Relaxed structures: P63/mmc La(0001) on I4/m Nb5Se4(110)

8 cells of La(0001) on 4 of Nb5Se4(110), with [11-20] along [1-1-1]; the film is strained by +3.2% and −4.0% in the plane and +0.4% along its normal. The learned potential PET-MAD placed the film on the substrate, for up to three pairs of terminations. DFT then relaxed up to 6 Å on each side of the interface, with the rest of the substrate held and the rest of the film rigid, and the same atoms of each slab alone.

The interface (La32Nb40Se32), relaxed in r2SCAN+rVV10:
104
Lattice="-1.7221 7.0034 0 -13.7772 0 0 0 0 35.84" pbc="T T F"
Se -13.777 5.51 6.588
Se -10.333 5.51 6.588
Se -6.889 5.51 6.588
Se -3.445 5.51 6.588
Nb -13.777 0.494 7.017
Nb -10.332 0.494 7.017
Nb -6.888 0.494 7.017
Nb -3.444 0.494 7.017
Se -12.053 2.446 7.283
Se -8.609 2.446 7.283
Se -5.165 2.446 7.283
Se -1.721 2.446 7.283
Nb -12.054 4.702 8.531
Nb -8.609 4.702 8.531
Nb -5.165 4.702 8.531
Nb -1.721 4.702 8.531
Nb -13.776 6.944 9.001
Nb -10.332 6.944 9.001
Nb -6.888 6.944 9.001
Nb -3.443 6.944 9.001
Nb -13.777 2.243 9.383
Nb -10.333 2.243 9.383
Nb -6.888 2.243 9.383
Nb -3.444 2.243 9.383
Se -13.777 4.592 10.576
Se -10.333 4.592 10.576
Se -6.889 4.592 10.576
Se -3.444 4.592 10.576
Nb -12.055 6.522 11.199
Nb -8.611 6.522 11.199
Nb -5.166 6.522 11.199
Nb -1.722 6.522 11.199
Se -12.055 1.567 11.327
Se -8.611 1.567 11.327
Se -5.166 1.567 11.327
Se -1.722 1.567 11.327
Se -12.055 5.437 13.568
Se -8.611 5.437 13.568
Se -5.166 5.437 13.568
Se -1.722 5.437 13.568
Nb -12.055 0.481 13.696
Nb -8.611 0.481 13.696
Nb -5.166 0.481 13.696
Nb -1.722 0.481 13.696
Se -10.32 2.401 14.393
Se -3.435 2.402 14.368
Se -13.764 2.369 14.505
Se -6.894 2.365 14.501
Nb -13.818 4.807 15.462
Nb -10.27 4.77 15.501
Nb -6.955 4.796 15.483
Nb -3.393 4.765 15.461
Nb -10.325 0.016 15.893
Nb -3.42 0.001 15.865
Nb -13.772 0.05 16
Nb -6.908 0.023 15.997
Nb -11.934 2.221 16.519
Nb -5.044 2.213 16.48
Nb -8.705 2.271 16.509
Nb -1.843 2.255 16.504
Se -5.154 4.62 17.449
Se -12.084 4.62 17.48
Se -1.756 4.778 17.552
Se -8.592 4.732 17.713
Nb -13.64 6.602 18.15
Nb -10.536 6.58 18.136
Nb -6.622 6.646 18.101
Nb -3.679 6.67 18.184
Se -6.844 1.423 18.442
Se -13.782 1.552 18.465
Se -10.303 1.659 18.627
Se -3.474 1.852 18.634
La -11.866 3.534 20.29
La -1.606 3.708 20.288
La -5.091 4.245 20.406
La -8.664 6.044 20.733
La -8.299 2.476 20.823
La -0.302 0.121 21.166
La -12.237 6.853 21.192
La -3.938 0.657 21.32
La -9.865 3.516 23.691
La -12.405 0.959 23.831
La -6.086 2.433 23.843
La -13.482 4.237 23.802
La -3.316 4.962 23.828
La -2.368 1.732 23.868
La -6.849 5.705 23.893
La -10.509 6.892 23.892
La -0.67 0.064 26.864
La -4.33 0.939 26.864
La -7.989 1.814 26.864
La -11.649 2.69 26.864
La -1.531 3.565 26.864
La -5.191 4.441 26.864
La -8.85 5.316 26.864
La -12.51 6.191 26.864
La -6.671 0.426 29.594
La -10.33 1.302 29.594
La -13.99 2.177 29.594
La -3.872 3.053 29.594
La -7.532 3.928 29.594
La -11.191 4.803 29.594
La -14.851 5.679 29.594
La -4.733 6.554 29.594

The strained slab of P63/mmc La(0001) alone (La32), relaxed in r2SCAN+rVV10:
32
Lattice="-1.7221 7.0034 0 -13.7772 0 0 0 0 22.4" pbc="T T F"
La -4.045 0.18 6.906
La -7.679 1.073 6.907
La -11.367 1.933 6.923
La -1.218 2.806 6.905
La -4.879 3.694 6.915
La -8.537 4.546 6.907
La -12.213 5.444 6.909
La -2.076 6.301 6.908
La -1.747 0.816 9.737
La -9.93 6.066 9.74
La -5.418 1.692 9.755
La -9.08 2.558 9.755
La -12.734 3.459 9.762
La -2.621 4.309 9.75
La -6.272 5.198 9.755
La -13.59 6.942 9.76
La -3.689 0.019 12.873
La -7.349 0.895 12.873
La -11.008 1.77 12.873
La -0.891 2.646 12.873
La -4.55 3.521 12.873
La -8.21 4.397 12.873
La -11.869 5.272 12.873
La -1.752 6.147 12.873
La -9.69 0.382 15.604
La -13.35 1.258 15.604
La -3.232 2.133 15.604
La -6.892 3.009 15.604
La -10.551 3.884 15.604
La -14.211 4.759 15.604
La -4.093 5.635 15.604
La -7.753 6.51 15.604
